Relaxed structures: Fm-3m Al(111) on C2/c ZnSiO3(100)

13 cells of Al(111) on 2 of ZnSiO3(100), with [3-41] along [01-1]; the film is strained by +4.2% and +3.7% in the plane and −2.9% along its normal. The learned potential PET-MAD placed the film on the substrate, for up to three pairs of terminations. DFT then relaxed up to 6 Å on each side of the interface, with the rest of the substrate held and the rest of the film rigid, and the same atoms of each slab alone.

The interface (Al78O96Si32Zn32), relaxed in r2SCAN+rVV10:
238
Lattice="5.2836 9.1084 0 -5.2836 9.1084 0 0 0 44.8" pbc="T T F"
Zn -0.111 0.915 7.177
Zn -0.111 10.023 7.177
O 0.855 2.437 7.508
O -1.827 6.562 7.469
Zn 0.038 6.565 7.509
O 3.457 6.562 7.469
O 0.855 11.545 7.508
Zn 0.038 15.673 7.509
O -4.587 8.326 7.708
O 0.697 8.326 7.708
O -1.907 9.926 7.653
O 3.377 9.926 7.653
O -1.237 4.088 7.795
O 1.326 5.003 7.755
O -1.237 13.196 7.795
O 1.326 14.111 7.755
Si 0.297 3.71 8.236
Si -2.329 5.248 8.208
Si 2.955 5.248 8.208
Si 0.297 12.818 8.236
Si -1.974 9.902 9.233
Si 3.31 9.902 9.233
Si -4.579 8.4 9.348
Si 0.705 8.4 9.348
O -2.328 5.303 9.849
O 2.956 5.303 9.849
O -3.085 8.814 9.813
O 2.199 8.814 9.813
O -0.45 9.472 9.801
O 4.833 9.472 9.801
O 0.362 3.775 9.873
O 0.28 6.927 9.905
O 0.362 12.884 9.873
O 0.28 16.036 9.905
O -2.355 11.279 9.998
O 2.929 11.279 9.998
Zn 1.35 2.385 11.006
Zn -1.284 3.555 11.009
Zn 1.368 5.464 11.047
Zn -1.308 6.663 10.978
Zn 1.35 11.494 11.006
Zn -1.284 12.663 11.009
Zn 1.368 14.573 11.047
Zn -1.308 15.772 10.978
O -0.184 2.204 12.124
O -0.291 5.326 12.141
O -2.826 6.904 12.124
O 2.458 6.904 12.124
O -0.184 11.312 12.124
O -2.933 12.891 12.141
O 2.351 12.891 12.141
O -0.291 14.434 12.141
O -4.602 8.853 12.312
O 0.682 8.853 12.312
O -1.96 9.364 12.312
O 3.324 9.364 12.312
Si -3.135 8.335 12.804
Si 2.149 8.335 12.804
Si -0.493 9.882 12.804
Si 4.79 9.882 12.804
Si -0.296 5.328 13.772
Si -2.938 12.889 13.772
Si 2.346 12.889 13.772
Si -0.296 14.436 13.772
O -1.471 4.299 14.265
O 1.171 4.809 14.265
O -1.471 13.407 14.265
O 1.171 13.918 14.265
O -3.141 8.337 14.436
O 2.143 8.337 14.436
O -0.499 9.88 14.436
O 4.785 9.88 14.436
O -0.605 6.758 14.452
O -3.247 11.459 14.452
O 2.037 11.459 14.452
O -0.605 15.867 14.452
Zn 0.477 2.155 15.555
Zn -2.165 6.954 15.555
Zn 3.119 6.954 15.555
Zn 0.477 8.162 15.555
Zn -2.165 10.055 15.555
Zn 3.119 10.055 15.555
Zn 0.477 11.263 15.555
Zn 0.477 17.27 15.555
O -1.083 2.35 16.658
O -3.725 6.758 16.658
O 1.559 6.758 16.658
O -1.19 8.337 16.675
O 4.094 8.337 16.675
O -3.831 9.88 16.675
O 1.452 9.88 16.675
O -1.083 11.459 16.658
O 2.425 4.299 16.845
O -0.217 4.809 16.845
O 2.425 13.407 16.845
O -0.217 13.918 16.845
Si -1.392 3.781 17.338
Si 1.25 5.328 17.338
Si -1.392 12.889 17.338
Si 1.25 14.436 17.338
Si -1.195 8.335 18.306
Si 4.089 8.335 18.306
Si -3.837 9.882 18.306
Si 1.447 9.882 18.306
O -5.012 8.853 18.799
O 0.272 8.853 18.799
O -2.37 9.364 18.799
O 2.913 9.364 18.799
O 1.111 2.193 18.989
O -1.404 3.772 18.968
O 1.257 5.328 18.975
O -1.478 6.893 18.966
O 3.763 6.917 19.008
O 1.129 11.311 18.986
O -1.424 12.919 18.975
O 1.242 14.425 18.959
Zn -3.039 6.703 20.027
Zn -0.448 2.399 20.104
Zn -0.41 5.49 20.106
Zn 2.207 6.713 20.13
Zn -0.43 11.532 20.072
Zn -3.108 12.683 20.055
Zn 2.199 12.736 20.055
Zn -0.444 14.632 20.117
O 0.52 12.987 21.147
O 0.683 16.054 21.059
O 0.53 3.803 21.186
O -2.093 5.333 21.196
O 0.621 6.893 21.221
O -1.996 11.347 21.15
O 3.268 11.323 21.205
O -1.119 8.883 21.322
O 1.568 9.301 21.276
O -3.732 9.375 21.445
O -2.063 14.636 21.387
O 4.193 8.88 21.501
Si 0.339 8.356 21.817
Si 0.397 17.421 21.841
Si -2.26 9.933 21.889
Si 2.967 9.896 21.875
Si 0.483 3.691 22.827
Si -2.098 5.319 22.821
Si 0.555 12.85 22.772
Si -2.12 14.356 22.983
O 0.533 11.319 23.204
O -0.692 4.719 23.35
O 1.912 13.556 23.335
O 0.274 2.208 23.368
O 1.929 4.259 23.359
O -0.719 13.639 23.399
O 0.363 17.097 23.45
O -2.357 6.801 23.484
O 0.375 8.511 23.452
O 2.791 9.79 23.518
O -2.129 9.935 23.489
O 3.001 6.528 24.014
Al 1.105 10.017 24.189
Zn 3.899 8.385 24.391
Al -3.75 7.2 24.551
Zn -1.299 8.336 24.598
Zn -2.281 11.15 24.989
Zn 0.491 1.717 25.212
Al 2.777 6.363 25.842
Al -3.167 9.039 26.454
Al -0.353 9.985 26.547
Al 0.499 14.903 26.518
Al 0.891 4.278 26.573
Al 0.14 7.079 26.589
Al 1.306 12.21 26.578
Al -1.5 12.949 26.582
Al -1.37 2.532 26.677
Al -1.939 5.227 26.655
Al 4.635 8.725 26.712
Al -4.374 7.576 28.729
Al 0.05 1.258 28.83
Al 1.296 6.054 28.84
Al -1.582 6.837 28.847
Al 0.492 8.838 28.829
Al 2.447 10.94 28.842
Al -0.316 11.719 28.808
Al -3.157 12.398 28.81
Al -1.163 14.592 28.797
Al -0.766 4.017 28.885
Al 3.229 8.176 28.861
Al -2.3 9.65 28.851
Al 1.677 13.883 28.852
Al 0.469 2.838 31.07
Al 2.501 4.94 31.07
Al -0.344 5.641 31.07
Al -3.189 6.341 31.07
Al 1.688 7.743 31.07
Al -1.157 8.443 31.07
Al -4.002 9.144 31.07
Al 3.72 9.845 31.07
Al 0.875 10.545 31.07
Al -1.97 11.246 31.07
Al 2.907 12.647 31.07
Al 0.062 13.348 31.07
Al -0.751 16.15 31.07
Al -1.157 2.371 33.301
Al 0.875 4.473 33.301
Al -1.97 5.174 33.301
Al 2.907 6.575 33.301
Al 0.062 7.276 33.301
Al -2.783 7.976 33.301
Al 4.94 8.677 33.301
Al 2.095 9.378 33.301
Al -0.751 10.078 33.301
Al -3.596 10.779 33.301
Al 1.282 12.18 33.301
Al -1.563 12.881 33.301
Al 0.469 14.983 33.301
Al 0.064 1.207 35.523
Al -0.748 4.01 35.523
Al 1.284 6.112 35.523
Al -1.561 6.812 35.523
Al 3.316 8.214 35.523
Al 0.471 8.914 35.523
Al -2.374 9.615 35.523
Al 2.503 11.016 35.523
Al -0.342 11.717 35.523
Al -3.187 12.418 35.523
Al 1.69 13.819 35.523
Al -1.155 14.52 35.523
Al 0.877 16.622 35.523
Al 0.468 2.839 37.787
Al 2.5 4.941 37.787
Al -0.345 5.641 37.787
Al -3.19 6.342 37.787
Al 1.687 7.743 37.787
Al -1.158 8.444 37.787
Al -4.003 9.144 37.787
Al 3.72 9.845 37.787
Al 0.875 10.546 37.787
Al -1.971 11.246 37.787
Al 2.907 12.648 37.787
Al 0.062 13.348 37.787
Al -0.751 16.151 37.787

The strained slab of Fm-3m Al(111) alone (Al78), relaxed in r2SCAN+rVV10:
78
Lattice="5.2836 9.1084 0 -5.2836 9.1084 0 0 0 25.6" pbc="T T F"
Al -1.349 2.379 7.153
Al 0.684 4.481 7.153
Al -2.161 5.182 7.153
Al 2.716 6.583 7.153
Al -0.129 7.284 7.153
Al -2.974 7.985 7.153
Al 4.748 8.685 7.153
Al 1.903 9.386 7.153
Al -0.942 10.087 7.153
Al -3.787 10.787 7.153
Al 1.09 12.188 7.153
Al -1.755 12.889 7.153
Al 0.277 14.991 7.153
Al -0.124 1.217 9.453
Al 1.908 3.319 9.453
Al -0.937 4.02 9.453
Al 1.095 6.122 9.453
Al -1.75 6.822 9.453
Al 3.127 8.224 9.453
Al 0.282 8.924 9.453
Al -2.563 9.625 9.453
Al 2.314 11.026 9.453
Al -0.531 11.727 9.453
Al 1.502 13.829 9.453
Al -1.344 14.529 9.453
Al 0.689 16.631 9.453
Al 0.286 2.839 11.684
Al 2.319 4.941 11.684
Al -0.526 5.641 11.684
Al -3.372 6.342 11.684
Al 1.506 7.743 11.684
Al -1.339 8.444 11.684
Al -4.184 9.145 11.684
Al 3.538 9.845 11.684
Al 0.693 10.546 11.684
Al -2.152 11.247 11.684
Al 2.725 12.648 11.684
Al -0.12 13.348 11.684
Al -0.933 16.151 11.684
Al -1.339 2.372 13.914
Al 0.693 4.474 13.914
Al -2.152 5.174 13.914
Al 2.725 6.576 13.914
Al -0.12 7.276 13.914
Al -2.965 7.977 13.914
Al 4.757 8.678 13.914
Al 1.912 9.378 13.914
Al -0.933 10.079 13.914
Al -3.778 10.779 13.914
Al 1.099 12.181 13.914
Al -1.746 12.881 13.914
Al 0.286 14.983 13.914
Al -0.118 1.208 16.137
Al 1.914 3.31 16.137
Al -0.931 4.01 16.137
Al 1.101 6.112 16.137
Al -1.744 6.813 16.137
Al 3.134 8.214 16.137
Al 0.289 8.915 16.137
Al -2.557 9.616 16.137
Al 2.321 11.017 16.137
Al -0.524 11.718 16.137
Al 1.508 13.819 16.137
Al -1.337 14.52 16.137
Al 0.695 16.622 16.137
Al 0.286 2.839 18.4
Al 2.318 4.941 18.4
Al -0.527 5.642 18.4
Al -3.372 6.342 18.4
Al 1.505 7.744 18.4
Al -1.34 8.444 18.4
Al -4.185 9.145 18.4
Al 3.537 9.846 18.4
Al 0.692 10.546 18.4
Al -2.153 11.247 18.4
Al 2.724 12.648 18.4
Al -0.121 13.349 18.4
Al -0.934 16.152 18.4
